Relaxed structures from a DFT study of interstitial H in amorphous Ga-Zn oxide (Ga:Zn = 1:2)

They can include metastable forms and reference structures, such as a clean host or a free molecule. Learned potentials proposed many of the starting structures, and made any amorphous part.

A periodic cell (Ga24HO84Zn48, charge +1), relaxed in r2SCAN:
157
Lattice="12.5613 0 0 0 12.5613 0 0 0 12.5613" pbc="T T T"
O 4.663 2.588 0.033
Zn 10.78 9.003 0.028
Zn 0.633 4.143 0.196
O 11.647 2.703 0.292
Ga 6.968 10.985 0.259
O 5.374 11.893 0.258
O 2.267 12.129 0.414
Zn 6.241 3.592 0.508
O 6.551 9.214 0.54
Ga 9.05 6.204 0.602
O 2.953 9.428 0.627
O 7.365 1.76 0.702
H 12.095 1.948 0.709
O 11.392 10.887 0.715
O 9.193 4.273 1.021
O 10.476 7.3 1
O 0.674 7.738 0.992
Zn 4.726 8.987 1.208
Zn 3.298 2.581 1.394
O 8.285 11.617 1.352
Zn 3.932 11.878 1.546
Zn 0.722 11.596 1.55
Zn 10.833 3.727 1.84
O 12.355 5.014 1.812
Ga 10.02 11.419 1.879
Zn 6.277 6.418 2.012
Ga 11.968 6.843 1.981
O 4.684 7.269 1.978
O 6.375 4.478 2.138
Zn 1.794 8.895 2.091
Ga 7.916 0.9 2.248
O 8.179 6.451 2.3
O 9.922 0.686 2.373
O 0.344 0.804 2.445
O 3.548 0.926 2.682
Ga 8.134 4.356 2.698
O 4.448 10.363 2.682
O 2.16 3.12 2.974
O 6.514 0.047 3.128
O 1.266 10.664 3.151
O 8.012 2.533 3.317
Ga 11.343 1.184 3.432
Ga 1.866 1.291 3.423
O 10.408 10.478 3.397
Zn 0.481 4.178 3.47
O 11.421 3.022 3.608
Zn 3.948 7.256 3.712
O 12.095 7.369 3.707
Ga 5.871 10.979 3.707
O 2.224 8.128 3.827
Zn 4.957 0.881 4.057
O 9.274 4.895 4.094
Zn 8.717 6.748 4.248
O 7.081 9.713 4.163
Zn 3.023 10.291 4.231
Zn 12.169 10.962 4.219
Zn 3.106 4.166 4.314
O 4.415 5.489 4.381
Zn 8.927 10.271 4.62
O 1.419 5.176 4.752
Ga 1.048 6.986 4.841
O 4.582 11.628 4.923
O 11.399 0.217 4.984
O 6.884 6.802 5.012
Ga 7.489 2.627 5.095
O 1.63 1.023 5.198
Zn 10.272 3.657 5.166
Zn 11.276 8.404 5.185
O 4.598 8.534 5.199
O 5.925 1.758 5.388
O 9.348 8.38 5.353
Ga 6.409 8.526 5.38
Ga 5.708 5.519 5.63
O 12.272 9.931 5.824
O 9.065 2.308 5.957
O 8.471 11.555 5.956
Zn 9.636 0.455 6.096
O 6.875 4.163 6.054
O 3.35 3.431 6.168
O 12.102 6.966 6.278
O 2.182 7.194 6.412
O 2.698 10.244 6.353
Zn 12.47 0.719 6.581
Ga 2.487 1.86 6.596
Ga 3.445 8.502 6.629
Zn 5.111 2.598 6.846
Zn 2.796 5.302 6.812
Zn 4.264 11.593 6.813
O 11.177 4.089 6.868
O 9.127 6.294 7.13
O 7.037 8.739 7.123
Ga 0.963 10.308 7.091
Ga 10.927 5.881 7.205
Ga 8.789 8.124 7.153
O 4.744 5.737 7.258
O 3.824 0.877 7.386
Zn 7.341 11.331 7.441
Zn 7.903 4.852 7.549
O 10.761 1.031 7.666
O 1.036 2.022 7.708
Zn 0.708 7.118 7.948
O 0.516 11.889 7.924
Zn 0.269 3.742 8.121
Zn 10.109 2.808 8.188
O 5.615 11.493 8.248
O 1.483 5.238 8.268
O 4.2 8.42 8.261
O 1.064 9.009 8.43
O 5.481 3.123 8.611
Zn 5.983 7.757 8.575
O 9.435 8.747 8.744
Zn 10.726 12.09 8.739
O 8.725 11.626 8.83
O 8.558 3.701 8.909
Ga 5.096 4.893 8.888
O 11.505 6.423 8.879
Zn 1.364 0.648 9.164
Zn 4.673 0.712 9.194
O 6.74 5.858 9.159
O 11.556 3.369 9.578
Zn 2.915 8.912 9.6
Zn 7.086 2.709 9.658
Zn 12.451 9.554 9.84
Zn 10.231 7.497 10.044
Ga 9.007 10.14 9.999
Zn 5.636 10.475 9.967
Zn 2.152 5.633 10.074
O 6.476 8.721 10.139
O 10.872 10.799 10.117
O 3.004 1.257 10.181
O 3.845 4.755 10.21
Zn 8.123 0.238 10.337
O 6.307 1.047 10.265
Zn 11.399 5.1 10.365
O 3.735 10.494 10.408
Ga 7.877 5.357 10.608
O 2.147 7.493 10.62
O 0.167 0.71 10.829
Zn 11.284 1.991 10.879
O 9.445 1.468 10.992
Zn 3.547 3.034 10.995
O 9.653 5.8 11.044
O 7.499 11.057 11.033
O 11.778 8.197 11.095
O 0.935 10.437 11.201
O 7.239 3.808 11.363
O 0.505 5.497 11.395
O 9.11 8.889 11.452
Zn 12.001 11.627 11.533
Ga 7.312 8.323 11.693
Zn 1.838 1.072 11.825
Ga 0.741 7.372 11.759
Ga 2.617 10.598 11.844
O 7.46 6.527 12.137
Zn 5.819 1.055 12.168
Zn 8.735 2.716 12.242
O 2.039 2.907 12.457

A periodic cell (Ga24HO84Zn48, charge +1), relaxed in HSE06:
157
Lattice="12.5613 0 0 0 12.5613 0 0 0 12.5613" pbc="T T T"
O 4.665 2.589 0.038
Zn 10.778 8.998 0.028
Zn 0.64 4.146 0.192
O 11.653 2.712 0.294
Ga 6.973 10.99 0.267
O 5.385 11.898 0.268
O 2.265 12.129 0.405
Zn 6.244 3.581 0.506
O 6.554 9.225 0.545
Ga 9.043 6.216 0.625
O 2.957 9.446 0.639
O 7.367 1.76 0.703
H 12.094 1.962 0.717
O 11.383 10.897 0.715
O 9.194 4.289 1.027
O 10.476 7.299 1.011
O 0.671 7.731 0.988
Zn 4.728 8.987 1.215
O 8.291 11.628 1.349
Zn 3.3 2.579 1.398
Zn 3.93 11.873 1.543
Zn 0.729 11.603 1.554
Zn 10.838 3.741 1.835
O 12.359 5.021 1.809
Ga 10.021 11.43 1.881
Zn 6.269 6.411 1.994
Ga 11.971 6.846 1.983
O 4.679 7.268 1.976
O 6.383 4.482 2.125
Zn 1.794 8.885 2.09
Ga 7.915 0.902 2.247
O 8.171 6.464 2.305
O 9.923 0.691 2.378
O 0.352 0.809 2.448
O 3.546 0.925 2.681
Ga 8.132 4.357 2.694
O 4.453 10.367 2.69
O 2.169 3.118 2.978
O 6.529 0.034 3.135
O 1.263 10.66 3.147
O 7.996 2.538 3.307
Ga 11.35 1.189 3.423
Ga 1.871 1.295 3.423
O 10.399 10.491 3.397
Zn 0.49 4.175 3.454
O 11.426 3.023 3.599
Zn 3.953 7.248 3.714
O 12.104 7.372 3.705
Ga 5.873 10.973 3.712
O 2.229 8.122 3.825
Zn 4.969 0.865 4.052
O 9.266 4.895 4.084
Zn 8.7 6.745 4.25
O 7.073 9.711 4.183
Zn 3.024 10.286 4.231
Zn 12.165 10.957 4.219
Zn 3.099 4.174 4.327
O 4.421 5.484 4.387
Zn 8.923 10.264 4.63
O 1.415 5.181 4.737
Ga 1.053 6.983 4.833
O 4.591 11.624 4.927
O 11.412 0.224 4.969
O 6.876 6.801 5.019
Ga 7.484 2.636 5.086
O 1.641 1.033 5.194
Zn 10.271 3.656 5.153
Zn 11.28 8.397 5.192
O 4.599 8.526 5.209
O 5.913 1.789 5.369
O 9.352 8.377 5.366
Ga 6.404 8.52 5.39
Ga 5.709 5.516 5.634
O 12.279 9.928 5.823
O 9.065 2.302 5.921
O 8.479 11.557 5.965
Zn 9.647 0.46 6.066
O 6.88 4.168 6.051
O 3.336 3.437 6.175
O 12.1 6.955 6.271
O 2.181 7.193 6.404
O 2.701 10.237 6.355
Zn 12.477 0.71 6.579
Ga 2.484 1.865 6.595
Ga 3.44 8.498 6.628
Zn 5.1 2.61 6.836
Zn 2.802 5.311 6.83
Zn 4.259 11.604 6.814
O 11.175 4.094 6.859
O 9.129 6.293 7.136
O 7.034 8.712 7.127
Ga 0.968 10.302 7.089
Ga 10.924 5.88 7.203
Ga 8.784 8.116 7.157
O 4.752 5.722 7.267
O 3.824 0.889 7.378
Zn 7.348 11.355 7.451
O 10.763 1.014 7.65
Zn 7.913 4.843 7.555
O 1.037 2.025 7.703
Zn 0.701 7.118 7.934
O 0.537 11.885 7.911
Zn 0.269 3.746 8.115
Zn 10.126 2.795 8.173
O 5.614 11.499 8.248
O 1.482 5.245 8.275
O 4.189 8.4 8.258
O 1.061 9.007 8.426
O 5.479 3.118 8.608
Zn 5.979 7.759 8.585
O 9.419 8.745 8.747
Zn 10.706 12.072 8.719
O 8.721 11.622 8.846
O 8.561 3.654 8.872
Ga 5.101 4.883 8.896
O 11.5 6.425 8.869
Zn 1.358 0.656 9.159
Zn 4.678 0.738 9.187
O 6.736 5.847 9.179
O 11.558 3.37 9.574
Zn 2.917 8.9 9.603
Zn 7.087 2.718 9.655
Zn 12.46 9.544 9.85
Zn 10.226 7.497 10.041
Ga 9.012 10.137 10.004
Zn 5.625 10.474 9.964
Zn 2.157 5.64 10.078
O 10.873 10.79 10.104
O 3.004 1.265 10.177
O 3.844 4.752 10.207
O 6.459 8.717 10.155
O 6.317 1.051 10.268
Zn 8.126 0.231 10.358
Zn 11.388 5.104 10.351
O 3.727 10.481 10.419
Ga 7.857 5.384 10.639
O 2.142 7.493 10.635
O 0.165 0.707 10.827
Zn 11.29 1.996 10.881
O 9.456 1.461 11.004
Zn 3.544 3.037 11.009
O 9.637 5.806 11.027
O 7.506 11.047 11.044
O 11.775 8.188 11.097
O 0.93 10.432 11.211
O 7.249 3.818 11.363
O 0.497 5.493 11.392
O 9.107 8.892 11.454
Zn 11.993 11.619 11.52
Ga 7.312 8.342 11.698
Zn 1.837 1.071 11.814
Ga 0.732 7.359 11.76
Ga 2.609 10.592 11.848
Zn 5.818 1.056 12.166
Zn 8.731 2.715 12.237
O 7.466 6.549 12.153
O 2.041 2.902 12.464

A periodic cell (Ga24O84Zn48), relaxed in r2SCAN:
156
Lattice="12.5613 0 0 0 12.5613 0 0 0 12.5613" pbc="T T T"
Zn 0.369 3.957 0.036
Zn 10.78 8.977 0.007
O 4.659 2.618 0.164
Ga 7.005 11.003 0.231
O 5.425 11.926 0.279
Zn 6.334 3.586 0.531
O 3.096 9.346 0.542
O 2.275 12.054 0.451
O 6.623 9.232 0.567
O 7.489 1.813 0.696
O 11.442 10.861 0.764
O 0.734 7.575 0.9
Ga 8.879 6.386 0.966
O 10.452 7.33 1.059
O 9.072 4.516 1.239
Zn 4.859 9.012 1.254
O 8.329 11.597 1.332
Zn 3.22 2.546 1.491
Zn 3.975 11.87 1.549
Zn 0.701 11.581 1.603
Zn 10.788 3.755 1.691
O 12.367 4.973 1.748
Ga 11.989 6.786 1.939
Zn 2.218 8.325 1.859
Ga 10.054 11.413 1.909
O 4.476 7.301 2.049
Ga 7.939 0.885 2.24
O 6.343 4.517 2.178
Zn 6.085 6.415 2.204
O 9.893 0.674 2.392
O 0.306 0.863 2.365
O 7.945 6.835 2.48
O 3.578 0.853 2.715
O 4.48 10.352 2.697
Ga 8.054 4.274 2.814
O 6.536 0.032 3.12
O 2.151 2.944 3.09
Ga 11.347 1.268 3.346
O 7.941 2.488 3.373
Zn 0.529 4.072 3.35
O 10.472 10.506 3.447
O 1.452 11.334 3.43
Ga 1.843 0.903 3.475
O 11.333 3.099 3.512
O 12.091 7.381 3.645
Ga 5.889 10.98 3.735
O 2.189 8.201 3.767
Zn 3.915 7.266 3.887
Zn 4.982 0.882 4.071
O 9.099 4.94 4.186
O 7.078 9.7 4.216
Zn 3.017 10.36 4.231
Zn 3.094 4.102 4.304
Zn 8.631 6.809 4.328
Zn 12.209 11.146 4.308
O 4.397 5.472 4.447
O 1.425 5.188 4.617
Zn 8.94 10.268 4.617
Ga 1.017 6.974 4.789
O 11.414 0.343 4.942
O 4.61 11.625 4.952
Zn 10.262 3.695 5.1
Zn 11.296 8.465 5.103
Ga 7.493 2.58 5.176
O 6.824 6.809 5.157
O 4.582 8.573 5.246
O 1.63 0.993 5.288
O 9.365 8.405 5.38
O 5.946 1.683 5.457
Ga 6.387 8.553 5.462
Ga 5.687 5.485 5.715
O 12.298 9.968 5.804
O 9.113 2.311 5.942
O 8.474 11.582 5.914
Zn 9.682 0.446 6.042
O 6.833 4.113 6.127
O 3.391 3.428 6.178
O 12.112 7.005 6.21
O 2.204 7.194 6.338
O 2.704 10.273 6.387
Zn 12.521 0.742 6.585
Ga 2.522 1.864 6.624
Ga 3.41 8.54 6.667
O 11.204 4.114 6.769
Zn 2.837 5.311 6.78
Zn 4.298 11.614 6.848
Zn 5.145 2.608 6.88
Ga 10.95 5.894 7.141
O 9.137 6.303 7.134
Ga 0.965 10.335 7.108
Ga 8.805 8.134 7.169
O 7.052 8.753 7.187
O 4.745 5.71 7.344
O 3.842 0.88 7.446
Zn 7.369 11.307 7.412
O 10.798 0.98 7.609
Zn 7.929 4.863 7.591
O 1.084 2.037 7.745
Zn 0.727 7.112 7.907
Zn 0.272 3.757 8.047
O 0.528 11.899 7.96
Zn 10.117 2.751 8.082
O 1.514 5.228 8.193
O 5.664 11.454 8.232
O 4.195 8.391 8.275
O 1.066 9.002 8.414
Zn 5.969 7.702 8.605
O 5.462 3.065 8.683
O 9.486 8.765 8.733
O 8.546 3.557 8.783
O 11.582 6.393 8.801
O 8.752 11.586 8.797
Zn 10.744 12.112 8.768
Ga 5.093 4.837 8.967
Zn 1.368 0.68 9.203
O 6.725 5.815 9.227
Zn 4.649 0.866 9.254
O 11.558 3.288 9.438
Zn 2.923 8.867 9.636
Zn 7.143 2.687 9.702
Zn 12.475 9.54 9.849
Zn 10.279 7.457 9.941
Zn 5.627 10.455 9.934
Zn 2.123 5.54 10.023
Ga 9.055 10.146 9.993
O 10.902 10.801 10.132
O 6.405 8.662 10.186
Zn 8.065 0.196 10.269
O 6.28 1.057 10.323
O 2.979 1.277 10.27
O 3.831 4.719 10.28
Zn 11.31 4.974 10.281
O 3.723 10.476 10.392
O 2.115 7.418 10.557
Ga 7.876 5.406 10.708
O 9.637 5.815 10.746
O 9.422 1.377 10.833
Zn 11.27 1.963 10.827
O 0.167 0.69 10.851
O 7.467 11.02 10.989
Zn 3.494 3.037 11.142
O 11.762 8.164 11.075
O 0.93 10.391 11.244
O 0.466 5.386 11.267
O 7.353 3.795 11.405
O 9.119 8.94 11.463
Zn 12.014 11.615 11.564
Ga 0.685 7.228 11.659
Ga 7.345 8.349 11.691
Ga 2.624 10.566 11.845
Zn 1.787 1.037 11.917
Zn 5.851 1.113 12.232
Zn 8.974 2.696 12.202
O 7.526 6.574 12.21
O 1.954 2.874 12.529
O 11.092 3.075 12.465

A periodic cell (Ga24HO84Zn48, charge +1), relaxed in r2SCAN:
157
Lattice="12.5613 0 0 0 12.5613 0 0 0 12.5613" pbc="T T T"
Zn 10.792 8.987 0.036
Zn 0.229 4.065 0.053
Ga 6.963 10.999 0.282
O 5.398 11.95 0.304
O 1.542 2.561 0.398
Zn 6.34 3.581 0.445
O 2.314 12.116 0.413
O 6.534 9.234 0.582
O 2.937 9.373 0.62
O 7.472 1.806 0.672
O 11.434 10.922 0.709
Ga 8.874 6.33 0.976
O 0.606 7.742 0.965
H 1.001 2.065 1.055
O 10.382 7.353 1.111
O 9.065 4.449 1.222
Zn 4.714 8.955 1.22
O 8.313 11.642 1.328
Zn 3.39 2.627 1.411
Zn 0.739 11.63 1.537
Zn 3.95 11.891 1.574
Zn 10.756 3.708 1.774
O 12.302 5.014 1.787
Ga 10.05 11.439 1.862
Ga 11.93 6.832 1.982
O 4.528 7.242 1.989
O 6.294 4.387 2.138
Zn 1.766 8.864 2.083
Ga 7.935 0.897 2.238
Zn 6.044 6.281 2.184
O 9.951 0.7 2.372
O 0.455 0.878 2.427
O 7.923 6.589 2.541
O 3.646 0.961 2.692
O 4.439 10.346 2.679
Ga 8.025 4.282 2.811
O 2.269 3.152 2.999
O 6.539 0.02 3.123
O 1.266 10.668 3.121
Ga 11.41 1.219 3.372
Ga 1.97 1.32 3.446
O 7.932 2.477 3.378
Zn 0.533 4.198 3.381
O 10.414 10.472 3.373
O 11.433 3.057 3.545
O 12.098 7.359 3.701
Ga 5.871 10.955 3.695
Zn 3.914 7.286 3.776
O 2.199 8.167 3.86
Zn 5.038 0.881 4.113
O 9.13 4.867 4.201
O 7.075 9.686 4.171
Zn 3 10.282 4.223
Zn 12.179 10.965 4.194
Zn 3.175 4.221 4.341
O 4.538 5.513 4.36
Zn 8.673 6.738 4.382
Zn 8.932 10.256 4.587
O 1.459 5.185 4.695
O 11.471 0.228 4.915
Ga 1.046 6.978 4.855
O 4.593 11.616 4.912
Zn 10.306 3.651 5.118
O 1.722 1.003 5.2
Ga 7.516 2.569 5.195
Zn 11.294 8.418 5.162
O 4.622 8.524 5.229
O 6.94 6.817 5.327
O 9.369 8.393 5.377
Ga 6.423 8.559 5.45
O 5.979 1.664 5.534
Ga 5.73 5.502 5.714
O 12.288 9.942 5.807
O 9.152 2.261 5.918
O 8.492 11.524 5.94
Zn 9.696 0.393 6.025
O 3.432 3.436 6.182
O 6.836 4.096 6.159
O 12.154 6.992 6.257
O 2.723 10.217 6.336
O 2.228 7.158 6.419
Zn 12.536 0.675 6.543
Ga 2.559 1.859 6.597
Ga 3.461 8.488 6.654
O 11.226 4.103 6.796
Zn 4.271 11.576 6.793
Zn 2.838 5.277 6.855
Zn 5.172 2.59 6.97
Ga 0.989 10.291 7.074
Ga 10.987 5.884 7.172
O 9.186 6.32 7.151
Ga 8.822 8.149 7.172
O 7.092 8.882 7.178
O 4.754 5.763 7.306
O 3.868 0.86 7.415
Zn 7.354 11.196 7.423
O 10.821 0.954 7.594
Zn 7.979 4.882 7.568
O 1.086 2.026 7.67
O 0.638 11.894 7.868
Zn 0.767 7.103 7.964
Zn 10.146 2.73 8.083
Zn 0.298 3.738 8.065
O 1.542 5.199 8.286
O 4.229 8.425 8.284
O 5.606 11.422 8.258
O 1.088 9.01 8.43
Zn 6.028 7.8 8.587
O 8.546 3.522 8.728
O 5.38 3.164 8.789
O 11.612 6.406 8.831
O 9.472 8.757 8.764
O 8.682 11.568 8.836
Zn 10.626 12.136 8.781
Ga 5.151 4.998 8.944
Zn 1.347 0.665 9.122
Zn 4.691 0.468 9.204
O 6.807 5.885 9.188
O 11.579 3.298 9.466
Zn 2.92 8.91 9.613
Zn 7.144 2.684 9.658
Zn 12.462 9.561 9.839
Zn 10.297 7.468 9.966
Ga 9.034 10.134 10.026
Zn 5.658 10.427 10.018
Zn 2.18 5.594 10.1
O 10.885 10.822 10.115
O 3.059 1.268 10.162
O 6.469 8.664 10.207
Zn 8.052 0.202 10.322
O 6.25 1.067 10.289
O 3.919 4.828 10.287
Zn 11.365 5.008 10.269
O 3.751 10.503 10.423
Zn 4.025 2.924 10.565
O 2.132 7.478 10.605
Ga 7.907 5.43 10.698
O 0.228 0.726 10.793
O 9.439 1.377 10.828
Zn 11.294 1.964 10.847
O 9.674 5.811 10.769
O 7.427 11.041 11.037
O 11.775 8.192 11.09
O 0.95 10.461 11.181
O 0.516 5.446 11.338
O 7.367 3.801 11.35
O 9.111 8.968 11.515
Zn 12.022 11.662 11.518
Zn 1.953 1.017 11.742
Ga 0.724 7.324 11.739
Ga 7.346 8.35 11.754
Ga 2.62 10.567 11.862
Zn 5.866 1.096 12.214
Zn 8.988 2.701 12.209
O 7.535 6.563 12.223
O 4.609 2.657 12.508
O 11.091 3.017 12.533

A periodic cell (Ga24HO84Zn48, charge +1), relaxed in HSE06:
157
Lattice="12.5613 0 0 0 12.5613 0 0 0 12.5613" pbc="T T T"
Zn 10.79 8.981 0.029
Zn 0.239 4.063 0.057
Ga 6.965 10.999 0.289
O 5.411 11.96 0.318
O 1.546 2.555 0.401
Zn 6.351 3.587 0.45
O 2.315 12.113 0.408
O 6.529 9.239 0.579
O 2.937 9.384 0.628
O 7.48 1.811 0.679
O 11.429 10.936 0.71
Ga 8.874 6.358 1.009
O 0.616 7.726 0.961
H 1.014 2.06 1.06
O 10.399 7.353 1.111
Zn 4.709 8.949 1.227
O 9.067 4.486 1.253
O 8.319 11.649 1.323
Zn 3.393 2.626 1.415
Zn 0.743 11.637 1.54
Zn 3.952 11.89 1.573
Zn 10.758 3.728 1.758
O 12.308 5.017 1.781
Ga 10.051 11.446 1.863
Ga 11.94 6.833 1.981
O 4.533 7.237 1.993
O 6.32 4.422 2.131
Zn 1.767 8.854 2.083
Ga 7.933 0.887 2.237
Zn 6.076 6.316 2.173
O 9.95 0.703 2.375
O 0.461 0.886 2.431
O 7.929 6.694 2.54
O 3.644 0.965 2.692
O 4.438 10.349 2.685
Ga 8.026 4.251 2.813
O 2.271 3.149 3.002
O 6.547 0.001 3.125
O 1.262 10.666 3.117
Ga 11.412 1.226 3.363
Ga 1.974 1.323 3.447
O 7.907 2.464 3.381
Zn 0.536 4.192 3.368
O 10.406 10.485 3.373
O 11.426 3.06 3.53
O 12.103 7.356 3.698
Ga 5.868 10.945 3.7
Zn 3.914 7.272 3.777
O 2.2 8.157 3.859
Zn 5.053 0.863 4.113
O 9.098 4.868 4.196
O 7.066 9.684 4.19
Zn 2.997 10.274 4.221
Zn 12.175 10.965 4.196
Zn 3.159 4.222 4.354
O 4.529 5.506 4.382
Zn 8.651 6.746 4.375
Zn 8.926 10.249 4.595
O 1.448 5.185 4.683
Ga 1.046 6.972 4.849
O 11.481 0.239 4.901
O 4.601 11.61 4.916
Zn 10.296 3.658 5.102
O 1.734 1.01 5.196
Ga 7.508 2.572 5.203
Zn 11.298 8.415 5.166
O 4.622 8.514 5.235
O 6.93 6.816 5.34
O 9.374 8.392 5.39
O 5.97 1.68 5.531
Ga 6.417 8.552 5.459
Ga 5.726 5.5 5.723
O 12.295 9.942 5.806
O 9.152 2.259 5.89
O 8.497 11.527 5.945
Zn 9.703 0.397 6.002
O 3.417 3.438 6.191
O 6.831 4.098 6.162
O 12.152 6.984 6.249
O 2.724 10.209 6.334
O 2.227 7.154 6.412
Zn 12.539 0.668 6.543
Ga 2.553 1.86 6.598
Ga 3.456 8.484 6.649
O 11.221 4.112 6.78
Zn 4.261 11.586 6.795
Zn 2.847 5.285 6.875
Zn 5.158 2.608 6.965
Ga 0.994 10.288 7.071
Ga 10.983 5.886 7.167
O 9.186 6.319 7.158
Ga 8.817 8.143 7.173
O 7.091 8.871 7.18
O 4.763 5.748 7.321
O 3.863 0.869 7.413
Zn 7.354 11.196 7.424
O 10.819 0.939 7.583
Zn 7.98 4.877 7.579
O 1.084 2.03 7.664
Zn 0.763 7.103 7.949
O 0.669 11.895 7.852
Zn 10.157 2.726 8.063
Zn 0.296 3.744 8.052
O 1.543 5.203 8.293
O 4.221 8.409 8.275
O 5.601 11.426 8.261
O 1.088 9.01 8.423
Zn 6.023 7.802 8.594
O 8.539 3.482 8.693
O 5.378 3.162 8.795
O 11.616 6.404 8.818
O 9.463 8.75 8.762
O 8.669 11.551 8.847
Zn 10.588 12.132 8.774
Ga 5.156 4.991 8.958
Zn 1.343 0.673 9.118
Zn 4.698 0.487 9.196
O 6.804 5.873 9.21
O 11.577 3.302 9.452
Zn 2.926 8.898 9.614
Zn 7.139 2.698 9.662
Zn 12.474 9.555 9.846
Zn 10.305 7.464 9.953
Ga 9.04 10.122 10.026
Zn 5.652 10.422 10.022
Zn 2.184 5.597 10.106
O 10.884 10.813 10.1
O 3.06 1.275 10.167
O 6.459 8.656 10.216
Zn 8.041 0.185 10.329
O 6.257 1.072 10.294
O 3.92 4.827 10.291
Zn 11.366 5.011 10.259
O 3.746 10.485 10.438
Zn 4.026 2.927 10.581
O 2.128 7.477 10.614
Ga 7.906 5.443 10.72
O 9.667 5.81 10.731
O 0.223 0.726 10.789
O 9.453 1.342 10.82
Zn 11.297 1.975 10.837
O 7.423 11.028 11.047
O 11.778 8.184 11.089
O 0.947 10.463 11.187
O 0.514 5.439 11.339
O 7.39 3.806 11.357
O 9.106 8.974 11.518
Zn 12.009 11.656 11.503
Zn 1.942 1.008 11.736
Ga 0.721 7.312 11.739
Ga 7.345 8.361 11.757
Ga 2.613 10.56 11.866
Zn 5.868 1.1 12.219
Zn 8.99 2.668 12.187
O 7.555 6.579 12.233
O 4.623 2.667 12.52
O 11.08 3.031 12.52

A periodic cell (Ga24HO84Zn48, charge +1), relaxed in r2SCAN:
157
Lattice="12.5613 0 0 0 12.5613 0 0 0 12.5613" pbc="T T T"
Zn 10.666 8.941 0.009
O 4.643 2.484 0.11
O 5.492 11.837 0.116
Zn 0.5 3.995 0.154
Ga 7.099 10.954 0.217
O 11.66 2.616 0.37
O 2.54 12.129 0.437
Zn 6.21 3.544 0.505
O 6.581 9.196 0.516
Ga 8.997 6.2 0.614
O 11.059 10.746 0.58
O 7.389 1.751 0.683
O 2.893 9.502 0.741
O 0.791 7.45 0.913
O 10.478 7.239 0.993
O 9.114 4.301 1.057
Zn 4.828 9.195 1.304
Zn 3.229 2.559 1.473
O 8.213 11.557 1.506
Zn 4.316 12.196 1.541
H 0.04 1.517 1.636
Zn 10.814 3.667 1.734
Zn 2.45 7.825 1.732
O 12.345 4.955 1.838
Zn 1.97 10.797 1.838
Zn 6.136 6.445 1.852
O 4.494 7.377 1.94
Ga 10.002 11.399 1.904
Ga 11.981 6.774 1.962
O 6.276 4.535 2.082
Ga 7.877 0.92 2.258
O 8.05 6.526 2.271
O 9.816 0.669 2.432
O 0.178 0.946 2.438
Ga 8.035 4.401 2.696
O 4.459 10.522 2.704
O 3.579 0.936 2.78
O 6.375 0.131 3.043
O 2.083 2.963 3.052
O 7.895 2.575 3.303
Ga 1.82 0.978 3.482
Ga 11.163 1.279 3.499
Zn 0.451 4.074 3.471
O 10.48 10.528 3.451
O 1.529 11.442 3.532
O 11.279 3.096 3.634
O 12.054 7.335 3.681
O 2.202 7.952 3.659
Ga 5.923 11.063 3.759
Zn 3.993 7.239 3.864
Zn 4.939 0.962 4.164
O 9.082 4.937 4.152
Zn 8.605 6.809 4.211
O 7.076 9.736 4.161
Zn 3.054 4.083 4.302
Zn 12.189 11.133 4.28
O 4.378 5.434 4.382
Zn 3.134 10.538 4.418
Zn 8.954 10.296 4.625
O 1.381 5.115 4.773
Ga 1.016 6.933 4.773
O 11.368 0.294 5.012
O 6.76 6.848 4.999
O 4.687 11.672 5.04
Ga 7.486 2.666 5.105
Zn 11.277 8.43 5.129
Zn 10.205 3.756 5.192
O 4.541 8.646 5.189
O 1.553 1.068 5.286
O 9.331 8.4 5.322
Ga 6.366 8.584 5.401
O 5.987 1.715 5.481
Ga 5.661 5.511 5.656
O 12.365 9.919 5.743
O 9.055 2.337 5.947
O 8.418 11.615 5.894
O 6.823 4.167 6.093
Zn 9.6 0.487 6.168
O 3.363 3.419 6.175
O 12.062 6.985 6.266
O 2.152 7.218 6.339
O 2.702 10.299 6.438
Zn 12.457 0.801 6.612
Ga 2.475 1.878 6.649
Ga 3.389 8.526 6.641
Zn 2.743 5.299 6.758
Zn 5.117 2.622 6.864
O 11.135 4.099 6.899
Zn 4.288 11.608 6.932
O 9.093 6.311 7.109
Ga 8.783 8.142 7.124
O 7.022 8.747 7.127
Ga 0.928 10.321 7.121
Ga 10.897 5.895 7.201
O 4.688 5.712 7.275
O 3.821 0.892 7.421
Zn 7.378 11.36 7.444
Zn 7.888 4.873 7.552
O 10.746 1.049 7.689
O 1.047 2.04 7.789
Zn 0.673 7.121 7.919
O 0.436 11.893 7.953
Zn 0.226 3.753 8.153
O 1.452 5.252 8.225
O 4.181 8.385 8.241
Zn 10.111 2.795 8.306
O 5.672 11.5 8.279
O 1.051 9 8.441
O 5.467 3.093 8.649
Zn 5.963 7.73 8.562
O 9.477 8.757 8.686
O 8.803 11.623 8.779
Zn 10.868 12.093 8.766
O 8.55 3.761 8.939
Ga 5.055 4.863 8.909
O 11.474 6.386 8.887
Zn 1.321 0.664 9.232
Zn 4.668 0.831 9.222
O 6.692 5.846 9.163
O 11.562 3.291 9.626
Zn 2.919 8.812 9.621
Zn 7.115 2.699 9.655
Zn 12.497 9.559 9.913
Zn 5.673 10.482 9.949
Zn 2.114 5.535 10.046
Zn 10.21 7.474 10.016
Ga 9.095 10.139 9.962
O 6.397 8.698 10.136
O 10.921 10.783 10.134
O 6.36 1.018 10.221
O 2.993 1.215 10.234
O 3.817 4.694 10.24
Zn 8.205 0.232 10.277
Zn 11.305 5.025 10.361
O 3.782 10.374 10.407
Ga 7.848 5.318 10.598
O 2.134 7.404 10.626
O 0.165 0.634 10.886
O 9.437 1.541 10.917
O 7.637 11.037 11.011
Zn 11.331 1.993 11.098
Zn 3.51 2.989 11.08
O 9.605 5.782 11.052
O 11.758 8.165 11.094
O 0.465 5.363 11.322
O 9.074 8.777 11.349
O 0.979 10.452 11.268
O 7.201 3.782 11.368
Ga 7.283 8.277 11.638
Ga 0.654 7.215 11.669
Zn 12.001 11.58 11.694
Ga 2.688 10.656 11.797
Zn 1.792 1.016 11.917
Zn 5.891 1.057 12.101
O 7.39 6.495 12.141
Zn 8.76 2.733 12.239
O 2.039 2.865 12.498
